Relaxed structures: amorphous SiO2/HfO2 with an oxide layer of 75% Ac and 25% Ta

Each slab has the added oxide between SiO2 below and HfO2 above. Learned potentials melted, quenched and relaxed it. DFT then relaxed only its middle, for up to 12 steps.

A slab (Ac6Hf24O110Si24Ta2), relaxed in r2SCAN:
166
Lattice="10.5 0 0 0 10.5 0 0 0 30" pbc="T T F"
O 3.967 4.629 5.28
O 3.258 1.998 5.515
O 1.226 3.705 5.571
O 4.621 7.228 5.613
Si 2.859 3.557 5.875
O 6.643 5.344 5.943
Si 5.016 5.669 6.027
O 9.648 1.973 6.343
O 9.304 4.615 6.323
O 6.356 9.007 6.277
O 3.869 9.921 6.332
O 8.404 7.239 6.381
Si 4.815 8.59 6.547
O 8.76 9.915 6.504
Si 10.417 3.417 6.554
Si 8.084 5.656 6.708
Si 3.644 0.997 6.762
Si 7.81 8.662 6.909
Si 8.967 0.831 7.292
O 5.014 1.647 7.35
O 2.965 3.715 7.486
O 4.716 5.544 7.605
O 2.458 1.23 7.904
O 7.546 1.38 7.85
O 0.539 3.223 8.072
O 4.599 8.04 8.076
O 8.011 5.58 8.336
O 2.336 6.853 8.26
Si 2.073 2.758 8.438
Si 6.07 1.26 8.497
Si 3.93 6.607 8.502
O 7.625 8.585 8.542
O 9.85 0.458 8.586
O 5.637 10.237 8.866
O 10.43 6.488 9.06
O 0.984 8.976 9.152
Si 1.196 7.383 9.347
Si 9.028 5.678 9.607
Si 6.601 9.143 9.64
O 6.405 2.383 9.671
Si 0.366 10.384 9.659
O 2.462 3.332 9.903
O 8.9 4.008 9.93
O 4.149 6.376 10.095
O 1.492 0.732 10.35
Si 7.767 2.963 10.437
O 6.082 7.901 10.485
O 7.278 10.018 10.816
O 9.904 9.904 10.948
O 8.652 1.732 11.022
O 8.609 6.359 10.979
O 1.358 7.229 11.003
Si 4.794 7.32 11.27
Si 8.576 0.188 11.439
Si 2.856 3.691 11.425
O 4.422 3.438 11.654
O 7.035 3.693 11.725
O 3.946 8.592 11.767
O 2.65 5.252 11.917
Si 1.411 6.205 12.304
Ac 1.828 9.735 12.272
O 1.951 2.841 12.429
Si 5.729 2.938 12.432
O 5.878 1.381 12.454
O 5.418 6.548 12.605
O 0.271 5.163 12.869
O 8.496 10.418 13.044
Ac 8.092 5.578 13.159
O 1.506 7.312 13.526
O 0.253 1.377 13.587
Ac 5.441 9.896 13.574
Hf 0.776 3.344 13.916
O 5.808 3.557 13.946
O 3.147 0.032 14.012
Si 9.663 0.295 14.128
O 9.114 3.51 14.217
Si 5.022 6.63 14.293
O 0.13 9.55 14.451
O 4.04 5.385 14.636
O 4.388 8.028 14.634
O 6.523 6.49 14.975
O 9.249 7.201 15.04
O 2.512 3.136 15.128
O 8.816 1.005 15.337
Ta 4.368 3.593 15.257
Ta 0.57 7.434 15.28
O 4.771 1.617 15.649
Si 9.053 2.611 15.582
O 6.696 9.752 15.892
Ac 2.217 0.584 15.986
O 0.156 2.697 15.951
O 0.912 5.781 15.95
O 7.992 3.169 16.649
O 0.955 8.669 16.721
O 4.92 4.038 16.929
Ac 7.583 7.728 16.877
Hf 5.693 0.478 16.995
O 4.007 9.998 17.322
Ac 0.836 4.049 17.907
O 2.93 5.074 18.447
O 9.782 7.105 18.352
O 5.717 7.227 18.449
O 5.976 1.984 18.461
O 9.593 2.043 18.501
O 2.852 2.332 18.463
Hf 7.851 3.133 18.655
O 2.578 7.832 18.815
Hf 0.584 8.62 18.751
O 6.252 9.915 18.797
Hf 4.393 3.739 18.883
Hf 4.387 8.714 18.902
O 9.037 4.627 19.1
O 1.285 0.018 19.208
O 6.39 4.468 19.247
O 9.385 9.653 19.272
Hf 9.82 0.898 20.037
Hf 2.605 1.208 20.111
Hf 2.609 6.193 20.114
Hf 5.928 0.85 20.186
O 0.918 5.129 20.166
Hf 5.998 6.202 20.187
Hf 9.662 6.201 20.151
O 4.125 10.281 20.204
O 7.826 1.857 20.467
O 4.287 5.026 20.5
O 4.447 2.291 20.601
O 7.815 7.06 20.627
O 0.744 7.633 20.613
O 0.89 2.131 20.696
O 4.421 7.559 20.673
O 2.606 1.008 22.298
O 6.103 1.01 22.297
O 9.601 1.008 22.294
O 2.605 6.258 22.297
O 6.099 6.259 22.298
O 9.604 6.257 22.294
O 2.607 3.535 22.489
O 6.1 3.536 22.491
O 9.605 3.533 22.489
O 2.606 8.785 22.49
O 6.102 8.787 22.488
O 9.604 8.785 22.489
Hf 0.856 2.419 22.777
Hf 4.353 2.418 22.781
Hf 7.852 2.42 22.778
Hf 0.854 7.671 22.775
Hf 4.354 7.668 22.779
Hf 7.853 7.67 22.778
Hf 2.606 5.005 23.88
Hf 6.103 5.004 23.882
Hf 9.605 5.005 23.877
Hf 2.606 10.254 23.881
Hf 6.104 10.256 23.88
Hf 9.605 10.258 23.878
O 0.851 6.299 24.247
O 7.855 6.296 24.248
O 4.358 1.049 24.256
O 7.856 1.049 24.253
O 0.85 1.051 24.251
O 0.857 3.857 24.304
O 4.352 3.855 24.312
O 7.853 3.855 24.304
O 4.354 6.298 24.255
O 0.856 9.109 24.302
O 4.355 9.106 24.308
O 7.853 9.107 24.304

A slab (Ac6Hf24O110Si24Ta2), relaxed in r2SCAN:
166
Lattice="10.5 0 0 0 10.5 0 0 0 30" pbc="T T F"
O 2.502 4.258 5.235
O 5.231 5.897 5.457
O 10.445 3.09 5.654
Si 3.899 4.96 5.885
O 7.493 2.953 6.079
O 7.966 6.501 6.114
Si 1.437 3.488 6.248
O 4.702 3.563 6.212
Si 9.06 3.06 6.594
Si 6.396 6.218 6.601
O 0.376 6.528 6.627
O 2.119 2.193 6.912
O 3.147 6.063 6.857
Si 6.14 3.351 6.961
Si 9.309 6.097 6.997
O 9.16 4.525 7.238
O 6.425 4.864 7.538
Si 1.668 5.991 7.547
O 5.918 7.503 7.457
O 9.197 1.808 7.627
O 1.319 4.409 7.608
O 5.834 2.175 8.031
O 5.696 10.062 8.195
O 3.481 0.656 8.277
O 9.209 6.753 8.445
Si 2.323 1.757 8.465
Si 6.169 8.598 8.617
Si 5.029 0.92 8.695
O 7.749 8.847 8.808
O 0.892 1.212 8.986
O 1.892 6.64 9.027
Si 9.854 1.72 9.11
O 2.753 2.849 9.549
Si 8.735 7.784 9.579
O 9.619 3.15 9.871
O 5.578 8.05 10.036
O 9.235 0.551 10.053
O 10.305 8.138 10.055
O 5.123 1.004 10.291
Si 0.897 6.922 10.28
O 7.838 6.767 10.496
O 0.187 5.533 10.632
Si 10.217 4.06 11.105
Si 6.351 7.06 11.075
Si 2.573 3.138 11.156
O 5.562 5.668 11.182
O 3.136 4.64 11.295
Ac 1.683 10.426 11.284
O 1.806 7.607 11.416
O 0.992 3.162 11.516
O 8.479 8.993 11.507
Si 8.85 0.095 11.571
O 3.037 1.849 11.995
O 3.562 9.302 12.134
Si 4.34 5.289 12.157
O 7.779 0.934 12.399
O 9.292 4.302 12.398
O 10.179 0.233 12.522
O 6.575 7.711 12.565
Si 2.84 7.944 12.662
Ac 5.199 0.824 12.825
O 3.845 6.681 12.864
Si 8.11 8.149 12.944
O 4.783 4.124 13.172
O 9.042 6.829 13.263
Si 9.156 5.224 13.744
O 1.977 8.282 13.954
O 8.386 9.22 14.075
Ta 8.914 0.843 14.319
O 2.521 4.576 14.44
O 7.791 4.797 14.485
O 10.067 2.241 14.576
Si 4.083 4.099 14.69
O 10.473 5.258 14.728
O 4.623 10.165 14.863
O 7.286 1.391 14.983
O 4.122 2.554 15.12
O 4.89 5.318 15.418
Si 1.429 5.053 15.564
Ac 10.453 8.116 15.726
O 9.869 10.483 15.714
O 6.942 7.042 15.808
Ac 3.84 8.008 15.842
Ta 6.877 5.118 16.183
O 1.764 6.502 16.157
Ac 1.056 1.478 16.452
Ac 5.509 1.116 16.571
O 1.508 3.948 16.75
O 1.906 9.437 16.838
O 5.872 3.715 17.043
O 8.473 4.577 17.062
O 8.505 8.457 17.215
O 5.748 8.862 17.201
Si 7.004 7.777 17.319
O 6.623 6.22 18.021
O 0.12 0.124 18.6
O 3.781 0.147 18.607
O 0.167 2.721 18.628
O 7.006 0.286 18.669
O 3.622 2.779 18.652
O 3.592 5.33 18.666
O 0.191 8.099 18.738
O 0.211 5.321 18.761
O 3.636 8.091 18.761
Hf 9.066 4.057 18.905
Hf 1.92 9.35 18.896
Hf 5.235 4.068 18.954
Hf 1.902 4.189 18.952
O 7.184 3.165 19.075
O 7.124 8.274 19.104
Hf 8.984 9.367 19.075
Hf 5.337 9.418 19.24
O 8.714 5.604 20.192
Hf 0.149 1.455 20.269
Hf 3.628 1.481 20.263
Hf 7.152 1.548 20.284
Hf 0.171 6.73 20.252
Hf 3.602 6.697 20.256
Hf 7.066 6.702 20.349
O 1.914 0.316 20.379
O 5.443 5.545 20.399
O 8.877 0.355 20.479
O 1.908 5.563 20.524
O 5.379 0.366 20.645
O 1.882 2.871 20.65
O 5.272 2.868 20.688
O 9.048 2.862 20.724
O 1.888 8.079 20.686
O 9.004 8.111 20.735
O 5.299 8.068 20.787
O 0.141 1.699 22.395
O 3.639 1.699 22.396
O 7.141 1.702 22.394
O 0.142 6.95 22.397
O 3.64 6.95 22.398
O 7.144 6.951 22.397
O 0.147 4.227 22.592
O 3.646 4.226 22.591
O 7.146 4.228 22.589
O 0.145 9.475 22.591
O 3.644 9.475 22.591
O 7.145 9.477 22.589
Hf 1.895 3.111 22.881
Hf 5.396 3.113 22.879
Hf 8.896 3.113 22.879
Hf 1.894 8.362 22.883
Hf 5.395 8.363 22.881
Hf 8.895 8.363 22.881
Hf 0.145 0.448 23.979
Hf 3.646 0.449 23.98
Hf 7.146 0.449 23.978
Hf 0.147 5.698 23.982
Hf 3.647 5.696 23.982
Hf 7.147 5.698 23.981
O 1.891 1.741 24.354
O 5.393 1.743 24.35
O 8.892 1.743 24.351
O 1.898 4.55 24.406
O 5.398 4.551 24.405
O 8.896 4.551 24.405
O 1.892 6.991 24.357
O 5.393 6.992 24.353
O 8.895 6.992 24.355
O 1.896 9.8 24.405
O 5.397 9.801 24.404
O 8.895 9.801 24.405

A slab (Ac6Hf24O110Si24Ta2), relaxed in r2SCAN:
166
Lattice="10.5 0 0 0 10.5 0 0 0 30" pbc="T T F"
O 4.016 4.548 5.409
O 1.372 5.433 5.528
O 9.2 5.596 5.481
O 5.059 8.904 5.49
O 6.581 5.103 5.615
O 3.246 7.139 5.588
O 7.426 7.683 5.654
O 7.062 10.428 5.727
O 5.934 2.507 5.773
O 8.515 2.015 5.876
O 2.529 9.743 5.867
O 0.161 3.307 6.049
Si 2.9 5.617 5.996
Si 5.436 4.038 6.08
Si 7.759 6.128 6.063
O 0.315 0.647 6.179
Si 0.003 4.905 6.202
Si 3.629 8.592 6.16
Si 6.535 8.962 6.156
Si 7.073 1.446 6.306
Si 9.963 1.967 6.579
Si 1.467 10.311 6.952
O 2.956 5.472 7.622
O 5.168 4.098 7.696
O 7.894 6.068 7.674
O 0.84 8.974 7.67
O 10.377 5.223 7.801
O 3.792 8.636 7.796
O 6.391 8.9 7.795
O 7.075 1.338 7.925
O 2.117 0.875 8.025
O 9.82 1.981 8.199
O 5.305 6.587 8.155
Si 4.356 5.309 8.42
O 4.625 1.343 8.504
Si 5.158 8.145 8.537
Si 9.157 5.873 8.654
Si 6.052 1.152 9.129
O 9.56 7.42 9.096
Si 3.133 1.168 9.25
Si 0.112 8.772 9.169
O 9.787 10.225 9.522
Si 9.734 1.36 9.66
O 2.782 2.65 9.869
O 4.39 4.954 9.971
O 8.943 4.964 9.972
O 5.248 8.235 10.142
O 8.409 2.187 10.24
O 3.23 0.158 10.442
O 1.038 8.337 10.362
O 6.167 0.82 10.62
O 0.38 2.01 10.597
Si 8.353 3.691 10.887
Si 1.642 3.023 10.977
O 6.805 4.147 11.071
O 1.453 4.613 11.104
Si 5.268 4.688 11.32
Ac 0.101 6.589 11.694
Si 5.381 7.792 11.706
O 5.268 6.19 12.001
O 4.491 3.64 12.238
O 9.349 3.705 12.187
O 6.823 8.229 12.194
Ac 4.306 1.034 12.399
O 1.838 2.489 12.544
O 4.16 8.522 12.483
O 9.426 8.676 12.916
O 0.163 0.52 13.31
O 1.551 8.729 13.307
O 7.519 10.452 13.262
Ta 10.273 2.365 13.386
Si 7.787 8.85 13.356
Ac 2.743 4.652 13.744
O 0.79 5.891 13.8
Si 3.134 8.671 13.8
Si 0.141 9.45 13.813
O 8.561 2.098 14.164
O 5.798 1.613 14.286
O 3.536 10.092 14.433
Si 7.304 1.064 14.46
O 3.375 7.309 14.656
O 0.523 3.249 14.813
O 7.537 8.229 14.774
O 10.333 9.336 15.351
O 7.356 0.398 15.923
O 2.642 5.098 16.091
Ac 0.132 5.45 16.153
O 5.258 5.68 16.278
Ac 4.914 0.391 16.508
Ta 3.639 6.702 16.544
O 8.621 6.583 16.674
O 4.72 8.327 16.897
Ac 8.532 8.99 16.922
O 8.5 3.936 16.99
O 1.714 7.425 17.041
Hf 7.075 5.457 17.098
O 5.417 2.522 17.281
O 6.68 6.905 18.521
O 3.628 6.789 18.599
O 6.474 9.765 18.557
O 3.188 1.684 18.73
O 0.132 4.416 18.733
O 0.122 9.389 18.693
Hf 8.735 3.199 18.825
Hf 1.774 8.279 18.825
O 3.391 9.489 18.815
O 3.33 4.174 18.948
O 6.816 4.388 18.875
Hf 5.173 8.224 18.978
O 10.296 1.819 19.055
Hf 5.041 2.988 19.067
O 7.483 1.794 19.344
Hf 1.64 2.909 19.343
O 1.525 6.741 20.125
Hf 0.007 0.14 20.283
Hf 6.815 0.232 20.31
Hf 3.385 0.353 20.349
Hf 3.46 5.609 20.339
O 8.742 6.696 20.261
O 5.112 1.478 20.426
Hf 10.346 5.601 20.41
Hf 6.904 5.789 20.362
O 5.157 6.847 20.592
O 1.659 1.488 20.736
O 8.749 4.143 20.726
O 5.139 4.327 20.822
O 1.677 9.459 20.794
O 5.123 9.468 20.794
O 8.664 9.912 20.769
O 1.663 4.251 20.872
O 3.409 0.176 22.477
O 6.912 0.175 22.474
O 10.409 0.176 22.48
O 3.411 5.424 22.465
O 6.913 5.425 22.465
O 10.411 5.424 22.464
O 3.411 2.895 22.664
O 6.908 2.896 22.665
O 10.409 2.897 22.666
O 6.909 8.149 22.668
O 10.411 8.149 22.669
O 3.411 8.15 22.669
Hf 1.66 4.01 22.946
Hf 5.16 4.009 22.948
Hf 8.659 4.011 22.947
Hf 1.66 9.264 22.961
Hf 5.161 9.262 22.959
Hf 8.66 9.263 22.96
Hf 3.41 1.427 24.059
Hf 6.91 1.424 24.058
Hf 10.409 1.428 24.06
Hf 3.41 6.671 24.051
Hf 6.909 6.672 24.051
Hf 10.409 6.67 24.051
O 1.661 0.13 24.436
O 5.164 0.128 24.433
O 8.658 0.129 24.436
O 1.66 5.376 24.421
O 5.161 5.375 24.422
O 8.662 5.377 24.421
O 1.66 2.572 24.476
O 5.158 2.57 24.479
O 8.658 2.572 24.477
O 1.66 7.816 24.48
O 5.159 7.816 24.481
O 8.658 7.817 24.48

A slab (Ac6Hf24O110Si24Ta2), relaxed in r2SCAN:
166
Lattice="10.5 0 0 0 10.5 0 0 0 30" pbc="T T F"
O 4.233 2.712 5.234
O 6.726 3.791 5.165
O 1.91 1.123 5.624
O 9.252 4.657 5.661
Si 5.255 3.833 5.85
O 4.84 5.424 5.828
O 0.233 6.815 5.978
O 0.331 9.541 6
Si 3.357 1.663 6.151
Si 7.985 3.82 6.192
O 4.16 0.255 6.378
O 8.288 2.269 6.511
O 8.543 8.26 6.453
Si 10.364 5.351 6.616
Si 10.164 8.204 6.613
Si 1.011 0.326 6.725
O 1.026 4.237 6.759
O 6.202 9.382 6.852
O 4.175 7.852 6.984
Si 4.406 6.244 7.194
Si 4.647 9.438 7.231
O 10.489 1.35 7.431
O 2.946 2.609 7.432
O 5.408 3.419 7.446
Si 7.622 9.087 7.506
O 7.623 4.59 7.583
O 3.037 5.492 7.585
Si 8.918 1.454 7.749
Si 2.288 4.052 7.76
O 8.337 10.475 7.843
O 1.908 10.267 7.95
O 9.9 5.67 8.148
O 10.433 8.205 8.227
Si 6.268 4.406 8.436
O 5.475 5.844 8.403
O 4.267 9.809 8.773
O 7.386 8.302 8.891
O 8.599 2.178 9.147
Si 10.288 6.881 9.154
O 1.844 4.112 9.327
Si 2.773 10.253 9.359
O 1.218 6.7 9.843
O 6.69 3.743 9.89
O 2.954 1.237 10.039
Si 1.802 5.309 10.416
O 9.249 7.169 10.366
Si 7.833 8.03 10.393
Si 7.908 2.757 10.463
O 2.061 9.351 10.458
O 3.207 5.743 11.06
O 8.304 9.43 11.057
O 6.729 7.209 11.19
O 9.075 3.538 11.267
O 7.48 1.497 11.408
Si 2.72 1.952 11.47
O 3.689 3.291 11.479
O 1.085 2.38 11.591
O 0.739 4.949 11.582
Si 0.017 3.547 12.015
Si 3.896 4.742 12.138
Ac 0.548 8.624 12.098
Si 7.835 0.081 12.16
O 5.392 5.239 12.388
Si 6.471 6.438 12.617
O 6.394 10.066 12.736
O 2.999 1.206 12.835
O 9.079 0.023 13.183
O 7.784 5.835 13.227
O 2.693 7.616 13.454
O 10.37 3.543 13.615
O 3.088 4.798 13.573
O 5.797 7.584 13.589
Si 5.841 9.161 13.959
O 10.209 7.584 14.112
O 1.556 9.897 14.253
O 4.319 9.569 14.432
Si 2.815 8.924 14.459
Ac 1.608 2.004 14.62
Ac 9.292 5.445 14.943
Ta 2.723 6.158 14.91
O 6.854 9.478 15.19
Ac 9.588 9.476 15.441
O 1.268 5.473 15.813
O 2.617 8.056 15.843
O 4.065 5.816 16.07
O 0.052 1.074 16.151
O 6.912 5.149 16.404
O 2.776 3.22 16.634
O 8.562 7.404 16.733
O 7.726 1.163 16.865
O 10.007 3.679 16.918
Hf 6.38 10.221 17.043
Ac 5.121 3.591 17.207
O 5.785 8.12 17.306
Ta 7.032 6.69 17.424
O 4.753 0.721 17.456
Hf 1.293 4.107 17.602
Hf 9.453 1.803 17.721
Ac 3.416 7.562 18.125
O 9.746 10.451 18.512
O 4.872 5.532 18.72
O 1.697 5.697 18.773
O 1.094 2.619 18.97
O 6.654 10.057 19.012
O 7.398 6.148 19.156
O 5.792 2.45 19.393
O 8.602 2.693 19.4
O 1.562 9.153 19.365
Hf 4.835 0.664 19.531
O 4.354 9.199 19.902
Hf 10.13 9.775 20.262
O 9.852 5.853 20.423
O 3.207 0.895 20.609
O 8.707 8.276 20.595
Hf 7.313 2.337 20.743
O 3.337 3.987 20.657
Hf 4.661 5.403 20.65
O 3.284 6.943 20.679
Hf 1.875 2.451 20.797
Hf 1.314 5.919 20.751
Hf 7.055 9.412 20.886
O 8.492 0.403 20.953
Hf 8.096 6.317 20.963
Hf 2.632 9.235 20.951
O 0.829 0.571 21.349
O 6.4 4.335 21.324
O 5.976 0.673 21.352
O 6.264 7.525 21.392
O 0.916 7.854 21.439
O 0.842 4.067 21.469
O 2.154 2.411 23.03
O 7.404 2.414 23.029
O 2.151 5.901 23.031
O 7.402 5.904 23.031
O 2.149 9.402 23.027
O 7.399 9.407 23.026
O 4.876 2.404 23.23
O 10.124 2.405 23.224
O 4.874 5.902 23.231
O 10.124 5.904 23.227
O 4.871 9.4 23.224
O 10.123 9.405 23.218
Hf 0.737 0.655 23.51
Hf 5.985 0.652 23.511
Hf 0.74 4.155 23.514
Hf 5.99 4.154 23.518
Hf 0.736 7.654 23.51
Hf 5.985 7.652 23.514
Hf 3.401 2.401 24.617
Hf 8.652 2.403 24.614
Hf 3.4 5.899 24.619
Hf 8.652 5.904 24.616
Hf 3.399 9.398 24.614
Hf 8.651 9.404 24.61
O 4.544 0.646 25.037
O 2.103 0.655 24.984
O 7.354 0.658 24.983
O 9.796 0.652 25.035
O 4.549 4.15 25.043
O 2.107 4.154 24.992
O 7.357 4.157 24.993
O 9.799 4.152 25.037
O 2.103 7.651 24.986
O 4.545 7.651 25.041
O 7.355 7.659 24.985
O 9.796 7.657 25.036

A slab (Ac6Hf24O110Si24Ta2), relaxed in r2SCAN:
166
Lattice="10.5 0 0 0 10.5 0 0 0 30" pbc="T T F"
O 2.177 1.953 5.036
O 4.917 3.121 5.298
O 10.025 1.533 5.454
O 7.594 2.522 5.55
O 1.139 9.95 5.556
O 7.888 10.375 5.683
Si 1.027 1.058 5.814
Si 3.613 2.255 5.809
O 4.228 0.771 5.983
Si 8.544 1.323 6.098
Si 6.32 3.353 6.135
O 6.665 4.953 6.142
O 7.317 7.693 6.08
O 0.892 7.412 6.294
O 9.104 5.886 6.415
O 3.289 8.769 6.434
O 0.946 4.78 6.637
Si 1.653 8.799 6.603
Si 7.544 6.204 6.722
Si 7.343 9.203 6.683
Si 0.102 6.146 6.944
Si 4.272 9.977 6.952
O 3.107 3.1 7.109
O 5.803 9.532 7.075
O 1.308 1.248 7.419
O 6.145 2.661 7.613
Si 2.081 4.221 7.644
O 8.712 1.345 7.743
O 3.034 5.487 8
O 8.376 9.32 7.963
O 1.35 9.315 8.145
O 3.615 0.023 8.337
O 7.179 6.339 8.301
Si 2.012 0.276 8.531
O 10.498 6.438 8.524
Si 8.544 0.18 8.867
O 1.436 3.634 9.023
Si 5.678 3.075 9.139
O 4.71 7.057 9.109
O 5.112 4.577 9.208
Si 3.945 5.67 9.308
Si 6.288 7.066 9.444
O 6.511 8.631 9.524
O 7.146 0.508 9.693
O 4.434 2.213 9.673
O 9.752 0.081 9.892
O 9.454 3.23 9.896
O 2.157 0.783 10.061
Si 0.064 6.652 10.122
O 6.871 3.084 10.224
Si 0.473 3.673 10.315
Si 6.228 9.901 10.421
Si 3.711 1.164 10.649
O 3.182 5.701 10.743
O 9.111 7.105 10.651
O 4.708 10.377 10.691
O 0.356 5.219 10.835
O 1.272 7.525 10.795
O 6.603 6.458 10.915
Si 8.252 3.262 10.995
O 0.851 2.919 11.669
O 8.316 4.729 11.744
Si 8.039 6.357 11.652
Si 2.493 6.835 11.71
O 6.7 9.447 11.92
Ac 0.332 0.515 11.955
O 3.328 1.682 12.094
O 3.552 8.024 12.063
O 8.601 2.278 12.242
O 6.178 1.344 12.939
O 2.018 6.216 13.144
O 8.28 6.87 13.13
Si 6.039 10.247 13.146
O 1.818 9.576 13.31
Si 3.273 8.941 13.4
Ac 10.325 4.468 13.593
O 4.473 10.072 13.553
O 9.37 0.18 13.923
Hf 7.932 1.533 14.088
Ac 3.971 2.239 14.245
O 6.889 9.879 14.479
O 3.563 8.047 14.728
O 1.746 3.347 14.838
O 0.098 6.427 14.948
Ac 9.032 8.339 14.854
O 8.789 3.062 14.992
Hf 1.99 6.885 15.21
O 6.304 1.846 15.551
O 2.942 0.348 15.859
O 1.243 8.57 16.132
O 2.927 5.565 16.413
O 7.734 5.805 16.406
Ac 5.418 10.215 16.512
Hf 1.888 3.542 16.768
Ta 1.456 10.312 16.819
O 9.886 10.335 16.807
O 3.719 2.716 16.906
O 7.527 8.716 16.986
Ac 7.625 3.414 17.135
O 0.289 4.527 17.404
O 1.065 1.746 17.601
O 7.417 0.888 17.946
Hf 7.76 6.729 18.029
Ta 8.565 9.954 18.088
O 5.338 4.429 18.188
Hf 3.909 5.896 18.207
O 5.756 7.114 18.404
O 2.786 7.512 18.546
O 9.352 7.979 18.537
O 4.71 0.803 18.606
O 1.944 10.045 18.594
Hf 4.206 2.85 18.836
O 2.673 4.413 18.824
O 8.688 5.115 18.892
Hf 0.04 4.697 19.294
Hf 0.845 1.101 19.62
O 7.08 9.44 19.733
O 9.63 10.324 19.671
O 9.979 2.741 19.753
O 5.991 2.544 19.933
O 2.549 2.146 20.052
Hf 5.822 0.522 20.18
Hf 5.953 7.819 20.288
Hf 2.749 8.333 20.288
O 0.495 6.484 20.434
O 4.223 6.577 20.533
Hf 9.836 8.275 20.454
O 4.507 9.308 20.469
O 7.753 6.888 20.566
O 1.033 9.187 20.816
O 0.772 4.076 21.418
O 4.249 3.953 21.466
O 7.809 4.053 21.485
O 4.556 1.32 21.666
O 0.69 1.495 21.701
O 7.698 1.464 21.674
Hf 2.495 3.037 21.909
Hf 9.459 2.96 21.872
Hf 6.069 3.068 21.936
O 9.525 7.45 22.297
O 2.51 7.454 22.299
O 6.012 7.453 22.293
Hf 0.782 5.916 22.497
Hf 4.282 5.919 22.496
Hf 7.787 5.917 22.495
O 2.531 4.931 22.994
O 6.032 4.933 22.992
O 9.531 4.927 23.003
O 2.515 10.024 22.975
O 6.021 10.026 22.963
O 9.515 10.02 22.978
Hf 0.761 0.623 23.523
Hf 4.263 0.625 23.512
Hf 7.764 0.625 23.524
O 2.521 1.961 23.678
O 6.02 1.96 23.68
O 9.522 1.957 23.696
Hf 2.518 8.356 24.104
Hf 6.019 8.361 24.099
Hf 9.521 8.353 24.105
O 0.772 7.102 24.242
O 4.272 7.106 24.236
O 7.772 7.108 24.233
O 0.767 9.543 24.824
O 4.274 9.547 24.815
O 7.761 9.546 24.824
